Relaxed crystal structures

Ba3CdNb2O9 (P-3c1), relaxed in r2SCAN:
{"group": "P-3c1", "cell": {"a": 5.892, "c": 14.532}, "sites": [["Ba", "2a", 0, 0, 0.25], ["Ba", "4d", "1/3", "2/3", 0.9163], ["Cd", "2b", 0, 0, 0], ["Nb", "4d", "1/3", "2/3", 0.165], ["O", "6f", 0.4881, 0, 0.25], ["O", "12g", 0.1595, 0.8058, 0.0929]]}
